Relaxed structures from a DFT study of the 180° domain wall on (010) in polar orthorhombic (Pca21) Hf0.625Zr0.375O2

They can include metastable forms and reference structures, such as a clean host or a free molecule. Learned potentials proposed many of the starting structures, and made any amorphous part.

The alloy with the wall at one place (45 Hf, 144 O and 27 Zr atoms), relaxed in r2SCAN+rVV10:
216
Lattice="5.058 5.2459 0 -5.058 5.2459 0 0.0276 -0.0141 45.4918" pbc="T T T"
O -1.327 1.555 0.008
O 1.212 3.762 0.006
O -1.314 4.098 0
O 3.735 4.086 0.015
O -3.848 6.308 -0.002
O 1.211 6.306 0.004
O -1.318 6.795 0.011
O 1.22 9.004 0.025
Hf 0.022 2.525 1.216
Hf -2.513 5.321 1.212
Hf 2.55 5.331 1.222
Hf 0.03 7.763 1.227
O 4.27 5.962 2.24
O 1.727 1.866 2.253
O -0.802 5.969 2.25
O 1.732 7.11 2.268
O -0.852 3.367 2.822
O -3.359 4.462 2.832
O 1.685 4.462 2.818
O -0.838 8.618 2.827
Zr 2.489 2.748 3.892
Hf -2.57 2.764 3.899
Zr -0.04 5.098 3.888
Zr -0.04 10.34 3.892
O -1.288 1.423 4.895
O -3.811 6.428 4.911
O 1.246 6.444 4.906
O -1.278 6.67 4.914
O -1.289 4.032 5.246
O 1.247 3.82 5.255
O 3.782 4.029 5.267
O 1.246 9.053 5.263
Zr -0.028 2.462 6.268
Zr -2.552 5.392 6.274
Zr 2.502 5.393 6.268
Hf -0.022 7.703 6.265
O 1.805 1.925 7.264
O -0.713 5.939 7.258
O 4.332 5.937 7.262
O 1.794 7.176 7.263
O -0.766 3.325 7.964
O -3.285 4.544 7.976
O 1.769 4.538 7.969
O -0.753 8.566 7.959
Hf -2.58 2.786 8.958
Hf 2.486 2.788 8.956
Hf -0.047 5.071 8.957
Hf -0.047 10.316 8.958
O -1.313 1.393 9.918
O -3.841 6.466 9.921
O 1.216 6.464 9.92
O -1.311 6.637 9.921
O 1.218 3.843 10.325
O -1.311 4.015 10.327
O 3.747 4.015 10.324
O 1.217 9.09 10.328
Hf -0.049 2.45 11.283
Hf -2.572 5.412 11.285
Hf 2.48 5.411 11.285
Hf -0.046 7.69 11.287
O 1.779 1.925 12.267
O -0.745 5.937 12.279
O 4.305 5.941 12.27
O 1.786 7.176 12.262
O -0.713 3.314 12.994
O -3.25 4.559 12.992
O 1.798 4.565 12.995
O -0.723 8.554 12.986
Zr -2.569 2.785 13.975
Zr 2.486 2.778 13.975
Hf -0.04 5.071 13.981
Zr -0.043 10.325 13.975
O -1.296 1.403 14.964
O -3.829 6.461 14.966
O 1.219 6.466 14.955
O -1.297 6.633 14.956
O 1.221 3.84 15.347
O -1.294 4.025 15.357
O 3.766 4.008 15.355
O 1.235 9.089 15.364
Hf -0.036 2.45 16.326
Hf -2.567 5.408 16.322
Zr 2.493 5.408 16.329
Hf -0.036 7.697 16.32
O 1.797 1.933 17.301
O -0.746 5.945 17.312
O 4.341 5.941 17.317
O 1.783 7.177 17.321
O -0.735 3.308 18.027
O -3.251 4.556 18.034
O 1.799 4.555 18.034
O -0.718 8.565 18.026
Hf -2.564 2.792 19.015
Zr 2.493 2.781 19.015
Zr -0.042 5.086 19.016
Hf -0.031 10.316 19.017
O -1.302 1.391 19.981
O -3.827 6.451 19.99
O 1.236 6.476 20
O -1.296 6.649 20.01
O 1.239 3.85 20.394
O -1.308 4.023 20.384
O 3.771 4.025 20.395
O 1.234 9.085 20.387
Zr -0.042 2.455 21.362
Hf -2.568 5.409 21.361
Hf 2.498 5.411 21.355
Hf -0.029 7.703 21.362
O 1.795 1.913 22.349
O -0.748 5.942 22.35
O 4.311 5.933 22.359
O 1.785 7.16 22.363
O -0.74 3.309 23.063
O -3.257 4.546 23.061
O 1.803 4.545 23.052
O -0.713 8.561 23.064
Hf -2.555 2.781 24.05
Zr 2.503 2.779 24.05
Zr -0.022 5.093 24.047
Hf -0.024 10.321 24.049
O -1.29 1.413 25.044
O -3.828 6.447 25.044
O 1.25 6.458 25.063
O -1.28 6.668 25.061
O 1.246 3.824 25.425
O -1.286 4.037 25.405
O 3.779 4.055 25.42
O 1.239 9.055 25.404
Hf -0.044 2.473 26.399
Zr -2.574 5.385 26.413
Hf 2.498 5.399 26.409
Hf -0.034 7.722 26.41
O 1.665 1.865 27.467
O -0.857 6.041 27.487
O 4.21 6.024 27.478
O 1.674 7.097 27.493
O -0.786 3.37 28.031
O 1.768 4.516 28.05
O -0.755 8.622 28.048
O -3.302 4.52 28.062
Hf -2.471 2.714 29.081
Zr 2.579 2.701 29.07
Zr 0.053 5.171 29.081
Hf 0.032 10.403 29.086
O -1.286 1.476 30.291
O 1.247 3.684 30.31
O -1.284 4.164 30.306
O 3.772 4.179 30.31
O -3.831 6.385 30.301
O 1.251 6.385 30.332
O -1.287 6.712 30.298
O 1.238 8.931 30.292
Hf -0.095 2.701 31.518
Hf 2.431 5.137 31.532
Zr -2.632 5.158 31.53
Zr -0.081 7.93 31.526
O 3.241 3.341 32.55
O -1.799 3.331 32.559
O 0.725 4.485 32.568
O 0.723 9.728 32.571
O 0.798 1.817 33.11
O -1.709 5.996 33.132
O 3.322 5.991 33.136
O 0.802 7.079 33.147
Hf -0.013 0.14 34.197
Hf -0.009 5.378 34.206
Zr -2.54 7.711 34.197
Hf 2.518 7.708 34.195
O 1.226 3.806 35.201
O -1.295 4.038 35.198
O 3.776 4.037 35.196
O 1.241 9.053 35.196
O -1.289 1.415 35.547
O -3.829 6.434 35.562
O 1.234 6.443 35.557
O -1.29 6.642 35.569
Hf -0.035 2.771 36.554
Hf -2.562 5.068 36.553
Zr 2.509 5.082 36.558
Hf -0.02 8.017 36.55
O -1.842 3.311 37.554
O 0.693 4.513 37.56
O -1.822 8.552 37.55
O 0.687 9.773 37.553
O 0.666 1.901 38.24
O -1.853 5.931 38.241
O 0.699 7.149 38.233
O 3.213 5.932 38.256
Hf -0.034 0.143 39.241
Zr -0.032 5.39 39.24
Zr -2.566 7.702 39.233
Hf 2.494 7.699 39.245
O -1.311 4.022 40.24
O 1.22 9.052 40.233
O 1.232 3.82 40.262
O 3.762 4.039 40.259
O -1.311 1.41 40.598
O -3.839 6.419 40.588
O 1.228 6.439 40.614
O -1.301 6.673 40.607
Zr -0.023 2.748 41.614
Zr -2.545 5.096 41.606
Hf 2.505 5.086 41.603
Hf -0.021 8.009 41.602
O -1.742 3.388 42.691
O -4.274 4.463 42.662
O 0.795 4.477 42.681
O -1.73 8.643 42.69
O 0.742 1.877 43.241
O 3.241 5.991 43.236
O -1.806 5.978 43.252
O 0.707 7.132 43.255
Hf 2.439 2.523 44.285
Hf -0.099 5.321 44.277
Zr 4.946 5.303 44.272
Hf 2.426 7.763 44.278
